Relaxed surfaces of MgHfN2 (R-3m)

Miller indices refer to the conventional cell with roughly a = 3.2 Å, c = 15.4 Å. A slab's termination, or an adsorbate's site, needn't be the most stable one. Unless it was free, the lattice is the bulk crystal's, which may come from another functional.

A (10-14) slab (7 Hf, 7 Mg and 14 N atoms), relaxed in r2SCAN:
28
Lattice="3.1816 0 0 0 6.2991 0 0 0 28.5077" pbc="T T F"
N 0 3.142 7.528
Mg 1.591 1.547 7.579
Hf 1.591 4.582 7.613
N 0 6.157 7.601
N 1.591 4.714 9.706
Hf 0 6.282 9.738
N 1.591 1.468 9.832
Mg 0 3.1 9.791
N 0 0.017 11.972
Hf 1.591 1.535 12.022
Mg 1.591 4.698 12.011
N 0 3.067 12.053
N 1.591 1.629 14.215
Mg 0 0 14.254
Hf 0 3.15 14.254
N 1.591 4.67 14.293
Mg 1.591 1.602 16.497
N 0 3.232 16.455
Hf 1.591 4.764 16.486
N 0 6.282 16.536
Mg 0 3.199 18.716
N 1.591 4.831 18.675
Hf 0 0.017 18.77
N 1.591 1.585 18.802
N 0 0.143 20.907
Hf 1.591 1.717 20.895
Mg 1.591 4.753 20.929
N 0 3.157 20.98
